Relaxed point defects in Zr16N31Li31 (Cm)

Each is one defect in a periodic cell, named by the atoms that it adds and removes. Nearby atoms may have rearranged, and its site needn't be the most stable one. Unless it was free, the lattice is the bulk crystal's, which may come from another functional.

One N vacancy (Li62N61Zr32, net moment 1 μB), relaxed in r2SCAN:
155
Lattice="-0.0054 0 10.8403 11.3655 -6.574 -0.0057 22.7311 0 -0.0114" pbc="T T T"
Zr 20.826 -6.572 -0.011
Zr 23.679 -4.954 0.017
Zr 12.394 -4.857 -0.003
Zr 29.359 -4.921 -0.004
Zr 20.841 -3.284 -0.006
Zr 17.989 -1.659 0
Zr 23.761 -1.729 -0.002
Zr 12.31 -1.631 0.015
Zr 15.153 -0.001 0.007
Zr 3.743 -0.002 0.122
N 25.574 -4.955 1.194
N 8.517 -4.921 1.173
N 14.243 -4.853 1.169
N 19.889 -4.933 1.196
N 5.694 -3.294 1.19
N 11.366 -3.285 1.213
N 17.059 -3.28 1.184
N 22.736 -3.286 1.222
N 19.886 -1.655 1.178
N 25.608 -1.725 1.171
N 8.523 -1.642 1.196
N 14.208 -1.628 1.195
N 5.678 -0.001 1.224
N 11.366 -0.002 1.213
N 17.058 -0.003 1.185
Li 10.342 -4.897 2.038
Li 7.583 -3.249 2.05
Li 18.996 -0.014 2.034
Li 16.093 -4.863 2.097
Li 21.778 -4.928 2.084
Li 27.456 -4.924 2.06
Li 13.327 -3.282 2.089
Li 18.951 -3.307 2.052
Li 24.685 -3.304 2.093
Li 4.739 -1.707 2.098
Li 16.09 -1.657 2.063
Li 21.708 -1.657 2.093
Li 10.397 -1.641 2.079
Li 7.561 -0.01 2.087
Li 13.262 -0.005 2.081
Li 14.063 -5.178 3.194
Li 2.734 -1.416 3.214
Li 16.995 -6.568 3.327
Li 25.567 -4.962 3.326
Li 19.884 -4.932 3.32
Li 31.123 -4.9 3.269
Li 17.087 -3.278 3.307
Li 22.745 -3.277 3.326
Li 28.437 -3.304 3.306
Li 11.404 -3.222 3.3
Li 8.531 -1.659 3.341
Li 19.857 -1.672 3.311
Li 14.201 -1.619 3.324
Li 0.238 -0.078 3.315
Li 11.369 0 3.335
Li 17.055 -0.001 3.306
N 30.317 -6.57 4.173
N 16.112 -4.929 4.198
N 21.781 -4.935 4.201
N 27.468 -4.933 4.173
N 7.57 -3.281 4.202
N 13.23 -3.311 4.214
N 18.945 -3.293 4.19
N 24.6 -3.271 4.207
N 4.734 -1.638 4.202
N 10.417 -1.642 4.215
N 16.106 -1.648 4.171
N 21.799 -1.627 4.228
N 7.573 -0.003 4.207
N 13.256 -0.004 4.203
N 13.238 -6.573 4.402
Zr 15.194 -3.295 5.339
Zr 20.837 -6.565 5.4
Zr 17.984 -4.944 5.391
Zr 23.682 -4.94 5.437
Zr 29.354 -4.923 5.389
Zr 20.845 -3.311 5.417
Zr 26.534 -3.283 5.355
Zr 17.978 -1.655 5.406
Zr 23.743 -1.704 5.433
Zr 6.603 -1.637 5.39
Zr 12.31 -1.635 5.417
Zr 20.755 -0.083 5.362
Zr 15.147 -0.003 5.426
Zr 12.465 -4.867 5.497
Zr 9.436 -3.232 5.495
Zr 3.759 -0.023 5.536
N 25.572 -4.952 6.614
N 8.536 -4.933 6.589
N 14.247 -4.862 6.61
N 19.893 -4.936 6.619
N 11.367 -3.297 6.626
N 17.055 -3.283 6.608
N 22.733 -3.308 6.645
N 28.42 -3.297 6.605
N 8.533 -1.661 6.633
N 25.616 -1.723 6.593
N 14.213 -1.625 6.617
N 19.898 -1.645 6.609
N 5.685 -0.005 6.647
N 11.363 -0.004 6.636
N 17.052 -0.01 6.609
Li 30.311 -6.568 7.473
Li 10.375 -4.928 7.477
Li 16.107 -4.872 7.513
Li 21.781 -4.942 7.505
Li 27.463 -4.926 7.476
Li 7.542 -3.269 7.494
Li 18.939 -3.316 7.469
Li 24.683 -3.299 7.514
Li 13.337 -3.249 7.53
Li 4.738 -1.714 7.524
Li 16.091 -1.657 7.481
Li 21.733 -1.727 7.548
Li 10.436 -1.625 7.523
Li 7.556 0 7.505
Li 13.251 -0.009 7.495
Li 14.093 -5.178 8.622
Li 2.72 -1.391 8.615
Li 25.566 -4.964 8.742
Li 8.502 -4.89 8.714
Li 19.888 -4.929 8.748
Li 11.368 -3.305 8.74
Li 17.074 -3.274 8.734
Li 28.426 -3.307 8.735
Li 19.842 -1.681 8.719
Li 17.034 -0.004 8.74
Li 22.733 -6.567 8.761
Li 22.747 -3.31 8.754
Li 8.527 -1.648 8.754
Li 14.208 -1.601 8.751
Li 0.172 -0.015 8.757
Li 5.624 -0.002 8.761
N 10.428 -4.949 9.625
N 16.097 -4.937 9.62
N 21.783 -4.936 9.63
N 27.463 -4.934 9.596
N 7.572 -3.283 9.608
N 13.231 -3.304 9.627
N 18.94 -3.292 9.609
N 24.596 -3.275 9.63
N 4.73 -1.642 9.628
N 10.417 -1.641 9.626
N 16.101 -1.645 9.6
N 21.794 -1.637 9.635
N 7.569 -0.001 9.627
N 13.25 0 9.628
N 18.949 -0.001 9.588
N 1.853 -0.002 9.823
Zr 20.784 -0.002 10.665
Zr 17.979 -4.942 10.82
Zr 9.469 -3.29 10.829
Zr 15.173 -3.301 10.766
Zr 26.54 -3.278 10.767
Zr 6.613 -1.635 10.817
